Relaxed structures: Pm-3m SrTiO3(100) on C2/m Lu2Si2O7(110)

5 cells of SrTiO3(100) on 3 of Lu2Si2O7(110), with [011] along [1-10]; the film is strained by +4.1% and −2.9% in the plane and −0.1% along its normal. The learned potential PET-MAD placed the film on the substrate, for up to three pairs of terminations. DFT then relaxed up to 6 Å on each side of the interface, with the rest of the substrate held and the rest of the film rigid, and the same atoms of each slab alone.

The interface (24 Lu, 159 O, 24 Si, 25 Sr and 25 Ti atoms), relaxed in r2SCAN+rVV10:
257
Lattice="-0.7044 5.4596 0 -14.0981 0 0 0 0 53.76" pbc="T T F"
O -9.791 2.679 7.126
O -5.091 2.679 7.126
O -0.392 2.679 7.126
O -11.341 0.365 7.382
O -6.642 0.365 7.382
O -1.942 0.365 7.382
Lu -12.996 3.997 7.783
Lu -8.296 3.997 7.783
Lu -3.597 3.997 7.783
Si -10.634 1.651 8.041
Si -5.934 1.651 8.041
Si -1.235 1.651 8.041
O -11.751 2.632 8.802
O -7.052 2.632 8.802
O -2.353 2.632 8.802
O -9.676 1.124 9.291
O -4.977 1.124 9.291
O -0.277 1.124 9.291
O -13.685 4.348 9.733
O -8.986 4.348 9.733
O -4.287 4.348 9.733
Si -13.858 0.084 10.425
Si -9.158 0.084 10.425
Si -4.459 0.084 10.425
Lu -12.24 2.991 10.892
Lu -7.541 2.991 10.892
Lu -2.841 2.991 10.892
O -11.105 4.867 11.218
O -6.406 4.867 11.218
O -1.707 4.867 11.218
O -12.95 0.999 11.421
O -8.251 0.999 11.421
O -3.551 0.999 11.421
O -10.817 2.264 12.502
O -6.118 2.264 12.502
O -1.418 2.264 12.502
O -13.382 3.923 12.521
O -8.682 3.923 12.521
O -3.983 3.923 12.521
Lu -11.512 0.255 12.939
Lu -6.812 0.255 12.939
Lu -2.113 0.255 12.939
Si -9.89 3.274 13.387
Si -5.191 3.274 13.387
Si -0.491 3.274 13.387
O -10.817 4.406 14.109
O -6.118 4.406 14.109
O -1.418 4.406 14.109
O -13.861 2.402 14.549
O -9.162 2.402 14.549
O -4.463 2.402 14.549
O -12.206 0.399 14.989
O -7.507 0.399 14.989
O -2.808 0.399 14.989
Si -13.134 1.531 15.711
Si -8.434 1.531 15.711
Si -3.735 1.531 15.711
Lu -11.512 4.549 16.159
Lu -6.812 4.549 16.159
Lu -2.113 4.549 16.159
O -9.642 0.881 16.577
O -4.942 0.881 16.577
O -0.243 0.881 16.577
O -12.206 2.541 16.596
O -7.507 2.541 16.596
O -2.808 2.541 16.596
O -10.113 3.792 17.743
O -5.413 3.792 17.743
O -0.714 3.792 17.743
O -12.677 5.452 17.762
O -7.978 5.452 17.762
O -3.279 5.452 17.762
Lu -10.807 1.784 18.18
Lu -6.108 1.784 18.18
Lu -1.409 1.784 18.18
Si -13.885 4.802 18.628
Si -9.185 4.802 18.628
Si -4.486 4.802 18.628
O -14.108 0.475 19.35
O -9.408 0.475 19.35
O -4.709 0.475 19.35
O -13.157 3.931 19.79
O -8.458 3.931 19.79
O -3.758 3.931 19.79
O -11.502 1.927 20.23
O -6.803 1.927 20.23
O -2.103 1.927 20.23
Si -12.429 3.06 20.952
Si -7.73 3.06 20.952
Si -3.031 3.06 20.952
Lu -10.103 0.618 21.401
Lu -5.404 0.618 21.401
Lu -0.704 0.618 21.401
O -13.637 2.41 21.818
O -8.938 2.41 21.818
O -4.238 2.41 21.818
O -11.502 4.07 21.837
O -6.803 4.07 21.837
O -2.103 4.07 21.837
O -14.06 5.288 22.655
O -9.345 5.358 22.868
O -4.662 5.302 23.012
O -11.199 1.455 23.084
O -6.559 1.517 23.124
O -1.801 1.5 23.117
Lu -10.044 3.368 23.342
Lu -5.355 3.284 23.448
Lu -0.613 3.331 23.467
Si -12.513 0.736 23.691
Si -7.824 0.848 23.934
Si -2.983 0.763 23.956
O -13.359 1.848 24.507
O -8.796 1.971 24.647
O -12.857 4.875 24.639
O -3.909 1.884 24.712
O -2.962 5.21 25.043
O -7.842 5.261 25.008
O -10.411 4.35 25.255
O -5.922 3.511 25.555
O -0.973 3.557 25.671
Si -11.785 4.996 25.858
Si -7.075 4.486 26.215
Si -2.065 4.614 26.296
O -11.238 1.049 26.366
Lu -9.939 2.708 26.549
Lu -13.563 2.242 26.604
Lu -4.676 2.188 26.678
O -0.576 0.392 27.049
O -12.062 3.85 26.983
O -5.588 0.175 27.079
O -8.037 3.495 27.074
O -3.093 3.668 27.169
O -13.145 2.248 28.714
O -10.166 2.879 28.669
O -4.448 1.845 28.796
Ti -5.371 0.159 29.133
O -7.158 1.302 29.074
Ti -11.696 4.228 29.063
O -9.935 0.12 29.161
Ti -14.173 0.777 29.179
O -1.69 2.009 29.171
Ti -8.307 2.639 29.171
Ti -2.991 3.258 29.179
O -13.367 5.103 29.197
O -4.674 4.536 29.268
O -7.323 4.099 29.519
O -1.953 4.733 29.505
Sr -11.321 1.486 30.82
O -5.429 0.382 31.049
O -14.064 1.085 31.035
O -8.753 2.316 30.993
Sr -14.383 3.653 31.032
O -11.751 3.928 30.954
Sr -8.9 5.225 31.004
Sr -2.732 0.542 31.087
Sr -5.742 2.889 31.052
O -3.265 3.055 31.082
O -9.919 0.405 32.826
O -7.468 3.832 32.929
O -4.716 4.368 32.937
O -1.964 4.812 32.945
O -13.343 5.264 32.92
Ti -5.433 0.155 32.998
Ti -14.023 1.104 32.995
O -7.151 1.066 32.982
O -1.609 2.073 32.978
Ti -8.549 2.348 32.962
Ti -3.05 3.309 32.996
Ti -11.66 4.347 32.954
O -12.941 2.585 33.051
O -10.232 3.146 33.103
O -4.37 1.645 33.154
O -5.512 0 34.926
Sr -2.763 0.546 34.926
O -14.111 1.092 34.926
Sr -11.362 1.638 34.926
O -8.613 2.184 34.926
Sr -5.864 2.73 34.926
O -3.115 3.276 34.926
Sr -14.464 3.822 34.926
O -11.714 4.368 34.926
Sr -8.965 4.914 34.926
O -12.561 0 36.875
Ti -5.512 0 36.875
O -9.811 0.546 36.875
Ti -14.111 1.092 36.875
O -7.062 1.092 36.875
O -4.313 1.638 36.875
Ti -8.613 2.184 36.875
O -1.564 2.184 36.875
O -12.913 2.73 36.875
O -10.164 3.276 36.875
Ti -3.115 3.276 36.875
O -7.414 3.822 36.875
Ti -11.714 4.368 36.875
O -4.665 4.368 36.875
O -1.916 4.914 36.875
O -5.512 0 38.825
Sr -2.763 0.546 38.825
O -14.111 1.092 38.825
Sr -11.362 1.638 38.825
O -8.613 2.184 38.825
Sr -5.864 2.73 38.825
O -3.115 3.276 38.825
Sr -14.464 3.822 38.825
O -11.714 4.368 38.825
Sr -8.965 4.914 38.825
O -12.561 0 40.774
Ti -5.512 0 40.774
O -9.811 0.546 40.774
Ti -14.111 1.092 40.774
O -7.062 1.092 40.774
O -4.313 1.638 40.774
Ti -8.613 2.184 40.774
O -1.564 2.184 40.774
O -12.913 2.73 40.774
O -10.164 3.276 40.774
Ti -3.115 3.276 40.774
O -7.414 3.822 40.774
Ti -11.714 4.368 40.774
O -4.665 4.368 40.774
O -1.916 4.914 40.774
Sr -2.732 0.581 42.657
O -14.13 1.069 42.703
Sr -11.332 1.673 42.657
O -8.631 2.161 42.703
Sr -5.833 2.765 42.657
O -3.133 3.253 42.703
Sr -14.433 3.857 42.657
O -11.733 4.345 42.703
Sr -8.935 4.949 42.657
O -6.234 5.437 42.703
O -7.105 1.029 44.645
O -1.606 2.12 44.645
O -10.206 3.212 44.645
O -4.708 4.304 44.645
O -13.307 5.396 44.645
Ti -5.453 0.073 44.707
O -9.845 0.496 44.673
Ti -14.053 1.165 44.707
O -4.347 1.588 44.673
Ti -8.555 2.257 44.707
O -12.947 2.68 44.673
Ti -3.056 3.349 44.707
O -7.449 3.772 44.673
Ti -11.656 4.441 44.707
O -1.95 4.864 44.673
Sr -2.693 0.627 46.402
Sr -11.293 1.719 46.402
Sr -5.795 2.811 46.402
Sr -14.394 3.903 46.402
Sr -8.896 4.995 46.402
O -14.156 1.038 46.603
O -8.658 2.13 46.603
O -3.16 3.221 46.603
O -11.759 4.313 46.603
O -6.261 5.405 46.603

The strained slab of Pm-3m SrTiO3(100) alone (75 O, 25 Sr and 25 Ti atoms), relaxed in r2SCAN+rVV10:
125
Lattice="-0.7044 5.4596 0 -14.0981 0 0 0 0 30.72" pbc="T T F"
O -7.13 1.003 6.556
O -1.631 2.091 6.554
O -10.231 3.187 6.554
O -4.733 4.277 6.557
O -13.333 5.369 6.553
Ti -5.437 0.095 6.756
O -9.891 0.449 6.777
Ti -14.036 1.187 6.755
O -4.392 1.538 6.776
Ti -8.538 2.281 6.755
O -12.992 2.63 6.778
Ti -3.039 3.369 6.755
O -7.493 3.724 6.776
Ti -11.639 4.465 6.755
O -1.995 4.813 6.777
Sr -2.704 0.615 8.504
Sr -11.303 1.711 8.506
Sr -5.805 2.801 8.504
Sr -14.405 3.893 8.505
Sr -8.906 4.986 8.505
O -14.157 1.041 8.598
O -8.659 2.137 8.598
O -3.159 3.224 8.598
O -11.76 4.32 8.598
O -6.262 5.411 8.599
Ti -5.451 0.079 10.564
O -9.872 0.47 10.555
O -7.138 0.992 10.552
Ti -14.051 1.17 10.564
O -4.377 1.564 10.556
O -1.641 2.081 10.553
Ti -8.552 2.263 10.564
O -12.977 2.656 10.554
O -10.24 3.175 10.552
Ti -3.054 3.353 10.564
O -7.476 3.747 10.556
O -4.739 4.27 10.551
Ti -11.654 4.447 10.564
O -1.976 4.836 10.555
O -13.339 5.362 10.553
O -5.517 0.002 12.496
Sr -2.768 0.548 12.496
O -14.116 1.094 12.496
Sr -11.367 1.64 12.496
O -8.618 2.186 12.496
Sr -5.869 2.732 12.496
O -3.12 3.278 12.496
Sr -14.469 3.823 12.496
O -11.719 4.37 12.496
Sr -8.97 4.915 12.496
O -12.566 0.002 14.446
Ti -5.517 0.002 14.446
O -9.817 0.548 14.446
Ti -14.116 1.094 14.446
O -7.067 1.094 14.446
O -4.318 1.64 14.446
Ti -8.618 2.186 14.446
O -1.569 2.186 14.446
O -12.918 2.732 14.446
O -10.169 3.278 14.446
Ti -3.12 3.278 14.446
O -7.42 3.823 14.446
Ti -11.719 4.37 14.446
O -4.67 4.37 14.446
O -1.921 4.915 14.446
O -5.517 0.002 16.395
Sr -2.768 0.548 16.395
O -14.116 1.094 16.395
Sr -11.367 1.64 16.395
O -8.618 2.186 16.395
Sr -5.869 2.732 16.395
O -3.12 3.278 16.395
Sr -14.469 3.823 16.395
O -11.719 4.37 16.395
Sr -8.97 4.915 16.395
O -12.566 0.002 18.344
Ti -5.517 0.002 18.344
O -9.817 0.548 18.344
Ti -14.116 1.094 18.344
O -7.067 1.094 18.344
O -4.318 1.64 18.344
Ti -8.618 2.186 18.344
O -1.569 2.186 18.344
O -12.918 2.732 18.344
O -10.169 3.278 18.344
Ti -3.12 3.278 18.344
O -7.42 3.823 18.344
Ti -11.719 4.37 18.344
O -4.67 4.37 18.344
O -1.921 4.915 18.344
Sr -2.737 0.583 20.227
Sr -11.337 1.674 20.227
Sr -5.838 2.766 20.227
Sr -14.438 3.858 20.227
Sr -8.94 4.95 20.227
O -14.135 1.071 20.274
O -8.636 2.163 20.274
O -3.138 3.255 20.274
O -11.738 4.347 20.274
O -6.239 5.439 20.274
O -9.851 0.497 22.243
O -7.11 1.03 22.215
O -4.352 1.589 22.243
O -1.611 2.122 22.215
O -12.952 2.681 22.243
O -10.211 3.214 22.215
O -7.454 3.773 22.243
O -4.713 4.306 22.215
O -1.955 4.865 22.243
O -13.312 5.398 22.215
Ti -5.458 0.075 22.278
Ti -14.058 1.167 22.278
Ti -8.56 2.259 22.278
Ti -3.062 3.351 22.278
Ti -11.661 4.443 22.278
Sr -2.698 0.628 23.972
Sr -11.298 1.72 23.972
Sr -5.8 2.812 23.972
Sr -14.399 3.904 23.972
Sr -8.901 4.996 23.972
O -14.161 1.039 24.173
O -8.663 2.131 24.173
O -3.165 3.223 24.173
O -11.764 4.315 24.173
O -6.266 5.407 24.173

The interface (24 Lu, 159 O, 24 Si, 25 Sr and 25 Ti atoms), relaxed in r2SCAN+rVV10:
257
Lattice="-0.7044 5.4596 0 -14.0981 0 0 0 0 53.76" pbc="T T F"
O -9.791 2.679 7.04
O -5.091 2.679 7.04
O -0.392 2.679 7.04
O -11.341 0.365 7.296
O -6.642 0.365 7.296
O -1.942 0.365 7.296
Lu -12.996 3.997 7.697
Lu -8.296 3.997 7.697
Lu -3.597 3.997 7.697
Si -10.634 1.651 7.955
Si -5.934 1.651 7.955
Si -1.235 1.651 7.955
O -11.751 2.632 8.716
O -7.052 2.632 8.716
O -2.353 2.632 8.716
O -9.676 1.124 9.205
O -4.977 1.124 9.205
O -0.277 1.124 9.205
O -13.685 4.348 9.647
O -8.986 4.348 9.647
O -4.287 4.348 9.647
Si -13.858 0.084 10.339
Si -9.158 0.084 10.339
Si -4.459 0.084 10.339
Lu -12.24 2.991 10.806
Lu -7.541 2.991 10.806
Lu -2.841 2.991 10.806
O -11.105 4.867 11.132
O -6.406 4.867 11.132
O -1.707 4.867 11.132
O -12.95 0.999 11.335
O -8.251 0.999 11.335
O -3.551 0.999 11.335
O -10.817 2.264 12.416
O -6.118 2.264 12.416
O -1.418 2.264 12.416
O -13.382 3.923 12.435
O -8.682 3.923 12.435
O -3.983 3.923 12.435
Lu -11.512 0.255 12.853
Lu -6.812 0.255 12.853
Lu -2.113 0.255 12.853
Si -9.89 3.274 13.301
Si -5.191 3.274 13.301
Si -0.491 3.274 13.301
O -10.817 4.406 14.023
O -6.118 4.406 14.023
O -1.418 4.406 14.023
O -13.861 2.402 14.463
O -9.162 2.402 14.463
O -4.463 2.402 14.463
O -12.206 0.399 14.903
O -7.507 0.399 14.903
O -2.808 0.399 14.903
Si -13.134 1.531 15.625
Si -8.434 1.531 15.625
Si -3.735 1.531 15.625
Lu -11.512 4.549 16.073
Lu -6.812 4.549 16.073
Lu -2.113 4.549 16.073
O -9.642 0.881 16.491
O -4.942 0.881 16.491
O -0.243 0.881 16.491
O -12.206 2.541 16.51
O -7.507 2.541 16.51
O -2.808 2.541 16.51
O -10.113 3.792 17.657
O -5.413 3.792 17.657
O -0.714 3.792 17.657
O -12.677 5.452 17.677
O -7.978 5.452 17.677
O -3.279 5.452 17.677
Lu -10.807 1.784 18.094
Lu -6.108 1.784 18.094
Lu -1.409 1.784 18.094
Si -13.885 4.802 18.543
Si -9.185 4.802 18.543
Si -4.486 4.802 18.543
O -14.108 0.475 19.264
O -9.408 0.475 19.264
O -4.709 0.475 19.264
O -13.157 3.931 19.704
O -8.458 3.931 19.704
O -3.758 3.931 19.704
O -11.502 1.927 20.144
O -6.803 1.927 20.144
O -2.103 1.927 20.144
Si -12.429 3.06 20.866
Si -7.73 3.06 20.866
Si -3.031 3.06 20.866
Lu -10.103 0.618 21.315
Lu -5.404 0.618 21.315
Lu -0.704 0.618 21.315
O -13.637 2.41 21.732
O -8.938 2.41 21.732
O -4.238 2.41 21.732
O -11.502 4.07 21.751
O -6.803 4.07 21.751
O -2.103 4.07 21.751
O -9.397 5.336 22.781
O -4.713 5.348 22.896
O -14.116 5.38 22.89
O -11.259 1.519 22.956
O -6.535 1.467 23.036
O -1.846 1.5 23.013
Lu -10.037 3.321 23.259
Lu -0.673 3.344 23.327
Lu -5.386 3.324 23.361
Si -7.799 0.784 23.802
Si -12.515 0.933 23.812
Si -3.113 0.889 23.832
O -8.71 1.914 24.535
O -3.996 2.063 24.54
O -13.383 2.099 24.558
O -7.997 5.104 24.869
O -12.567 5.452 24.986
O -3.29 5.425 25.068
O -10.73 3.485 25.224
O -1.123 3.906 25.357
O -5.899 3.639 25.462
Si -11.596 4.637 25.97
Si -7.103 4.552 26.118
Si -2.231 4.837 26.142
Lu -9.611 2.206 26.487
Lu -4.725 2.349 26.633
O -9.861 0.158 26.714
Lu -14.13 2.661 26.656
O -5.702 0.356 26.88
O -0.709 0.594 26.86
O -7.958 3.439 26.968
O -3.037 3.712 27.018
O -12.397 3.802 27.086
O -10.219 1.967 28.835
O -5.137 2.556 28.786
O -14.314 3.09 28.797
Sr -10.803 4.537 29.01
O -2.33 0.404 29.211
Sr -13.759 0.629 29.176
Sr -7.682 2.201 29.167
O -8.336 5.013 29.187
Sr -5.543 5.324 29.221
Sr -2.59 3.046 29.328
O -12.696 4.954 30.57
Ti -10.558 1.784 30.789
O -12.392 2.225 30.76
Ti -13.794 3.52 30.866
O -6.798 3.692 30.949
Ti -2.123 0.377 31.02
O -9.245 0.502 31.047
O -1.334 4.591 30.954
Ti -8.266 4.943 30.975
O -6.43 1.017 31.08
O -3.769 1.446 31.123
Ti -5.192 2.633 31.123
O -9.603 3.289 31.098
O -4.104 4.156 31.092
O -0.983 1.869 31.154
Sr -13.403 0.953 32.934
O -10.811 1.534 32.911
O -13.736 3.652 32.855
O -2.178 0.317 33.01
Sr -8.019 2.095 33.011
O -5.299 2.628 32.975
Sr -2.416 3.147 33
Sr -11.073 4.331 32.966
O -8.322 4.819 32.987
Sr -5.573 5.346 33.031
O -9.182 0.422 34.891
Ti -2.133 0.422 34.891
O -6.433 0.968 34.891
Ti -10.733 1.514 34.891
O -3.684 1.514 34.891
O -0.935 2.06 34.891
O -12.283 2.606 34.891
Ti -5.234 2.606 34.891
O -9.534 3.152 34.891
Ti -13.834 3.698 34.891
O -6.785 3.698 34.891
O -4.036 4.244 34.891
Ti -8.336 4.79 34.891
O -1.287 4.79 34.891
O -12.636 5.336 34.891
O -2.133 0.422 36.84
Sr -13.482 0.968 36.84
O -10.733 1.514 36.84
Sr -7.984 2.06 36.84
O -5.234 2.606 36.84
Sr -2.485 3.152 36.84
O -13.834 3.698 36.84
Sr -11.085 4.244 36.84
O -8.336 4.79 36.84
Sr -5.587 5.336 36.84
O -9.182 0.422 38.79
Ti -2.133 0.422 38.79
O -6.433 0.968 38.79
Ti -10.733 1.514 38.79
O -3.684 1.514 38.79
O -0.935 2.06 38.79
O -12.283 2.606 38.79
Ti -5.234 2.606 38.79
O -9.534 3.152 38.79
Ti -13.834 3.698 38.79
O -6.785 3.698 38.79
O -4.036 4.244 38.79
Ti -8.336 4.79 38.79
O -1.287 4.79 38.79
O -12.636 5.336 38.79
O -2.133 0.422 40.739
Sr -13.482 0.968 40.739
O -10.733 1.514 40.739
Sr -7.984 2.06 40.739
O -5.234 2.606 40.739
Sr -2.485 3.152 40.739
O -13.834 3.698 40.739
Sr -11.085 4.244 40.739
O -8.336 4.79 40.739
Sr -5.587 5.336 40.739
Ti -2.201 0.35 42.667
O -9.106 0.529 42.681
O -6.37 1.048 42.681
Ti -10.8 1.442 42.667
O -3.607 1.621 42.681
O -0.871 2.14 42.681
Ti -5.302 2.534 42.667
O -12.207 2.713 42.681
O -9.471 3.232 42.681
Ti -13.902 3.626 42.667
O -6.709 3.805 42.681
O -3.973 4.324 42.681
Ti -8.403 4.718 42.667
O -1.21 4.897 42.681
O -12.572 5.416 42.681
O -2.092 0.473 44.631
O -10.692 1.565 44.631
O -5.194 2.657 44.631
O -13.793 3.749 44.631
O -8.295 4.841 44.631
Sr -13.55 0.898 44.723
Sr -8.052 1.99 44.723
Sr -2.554 3.082 44.723
Sr -11.153 4.174 44.723
Sr -5.655 5.266 44.723
Ti -2.216 0.329 46.473
O -6.358 1.065 46.459
Ti -10.815 1.421 46.473
O -0.86 2.157 46.459
Ti -5.317 2.513 46.473
O -9.46 3.249 46.459
Ti -13.917 3.605 46.473
O -3.961 4.341 46.459
Ti -8.418 4.697 46.473
O -12.561 5.433 46.459
O -9.119 0.512 46.685
O -3.62 1.604 46.685
O -12.22 2.696 46.685
O -6.722 3.788 46.685
O -1.223 4.88 46.685

The strained slab of Pm-3m SrTiO3(100) alone (75 O, 25 Sr and 25 Ti atoms), relaxed in r2SCAN+rVV10:
125
Lattice="-0.7044 5.4596 0 -14.0981 0 0 0 0 30.72" pbc="T T F"
O -2.183 0.371 6.542
O -10.783 1.463 6.543
O -5.286 2.553 6.542
O -13.883 3.645 6.543
O -8.385 4.737 6.543
Sr -13.421 1.037 6.747
Sr -7.923 2.129 6.747
Sr -2.425 3.219 6.748
Sr -11.027 4.309 6.748
Sr -5.527 5.404 6.747
Ti -2.082 0.486 8.442
Ti -10.682 1.578 8.443
Ti -5.184 2.671 8.442
Ti -13.784 3.762 8.444
Ti -8.285 4.854 8.443
O -9.236 0.349 8.5
O -6.474 0.912 8.482
O -3.735 1.445 8.5
O -0.974 2.003 8.482
O -12.334 2.538 8.501
O -9.574 3.095 8.482
O -6.838 3.627 8.502
O -4.079 4.19 8.481
O -1.341 4.717 8.501
O -12.679 5.282 8.482
O -2.158 0.399 10.443
O -10.757 1.49 10.443
O -5.258 2.583 10.443
O -13.858 3.675 10.443
O -8.36 4.766 10.443
Sr -13.461 0.992 10.494
Sr -7.963 2.085 10.494
Sr -2.466 3.175 10.494
Sr -11.065 4.268 10.494
Sr -5.566 5.36 10.493
O -9.189 0.418 12.378
Ti -2.14 0.418 12.378
O -6.44 0.964 12.378
Ti -10.74 1.51 12.378
O -3.691 1.51 12.378
O -0.942 2.056 12.378
O -12.291 2.602 12.378
Ti -5.242 2.602 12.378
O -9.541 3.148 12.378
Ti -13.841 3.694 12.378
O -6.792 3.694 12.378
O -4.043 4.24 12.378
Ti -8.343 4.785 12.378
O -1.294 4.785 12.378
O -12.643 5.331 12.378
O -2.14 0.418 14.327
Sr -13.489 0.964 14.327
O -10.74 1.51 14.327
Sr -7.991 2.056 14.327
O -5.242 2.602 14.327
Sr -2.492 3.148 14.327
O -13.841 3.694 14.327
Sr -11.092 4.24 14.327
O -8.343 4.785 14.327
Sr -5.594 5.331 14.327
O -9.189 0.418 16.277
Ti -2.14 0.418 16.277
O -6.44 0.964 16.277
Ti -10.74 1.51 16.277
O -3.691 1.51 16.277
O -0.942 2.056 16.277
O -12.291 2.602 16.277
Ti -5.242 2.602 16.277
O -9.541 3.148 16.277
Ti -13.841 3.694 16.277
O -6.792 3.694 16.277
O -4.043 4.24 16.277
Ti -8.343 4.785 16.277
O -1.294 4.785 16.277
O -12.643 5.331 16.277
O -2.14 0.418 18.226
Sr -13.489 0.964 18.226
O -10.74 1.51 18.226
Sr -7.991 2.056 18.226
O -5.242 2.602 18.226
Sr -2.492 3.148 18.226
O -13.841 3.694 18.226
Sr -11.092 4.24 18.226
O -8.343 4.785 18.226
Sr -5.594 5.331 18.226
Ti -2.208 0.346 20.154
O -9.113 0.524 20.168
O -6.377 1.043 20.168
Ti -10.808 1.438 20.154
O -3.615 1.617 20.168
O -0.879 2.135 20.168
Ti -5.309 2.529 20.154
O -12.214 2.708 20.168
O -9.478 3.227 20.168
Ti -13.909 3.621 20.154
O -6.716 3.8 20.168
O -3.98 4.319 20.168
Ti -8.411 4.713 20.154
O -1.218 4.892 20.168
O -12.58 5.411 20.168
O -2.099 0.469 22.118
O -10.699 1.56 22.118
O -5.201 2.652 22.118
O -13.801 3.744 22.118
O -8.302 4.836 22.118
Sr -13.558 0.894 22.21
Sr -8.059 1.985 22.21
Sr -2.561 3.077 22.21
Sr -11.161 4.169 22.21
Sr -5.662 5.261 22.21
O -6.366 1.061 23.946
O -0.867 2.153 23.946
O -9.467 3.245 23.946
O -3.969 4.337 23.946
O -12.568 5.429 23.946
Ti -2.223 0.325 23.96
Ti -10.823 1.416 23.96
Ti -5.324 2.508 23.96
Ti -13.924 3.6 23.96
Ti -8.426 4.692 23.96
O -9.126 0.508 24.172
O -3.627 1.599 24.172
O -12.227 2.692 24.172
O -6.729 3.783 24.172
O -1.23 4.875 24.172
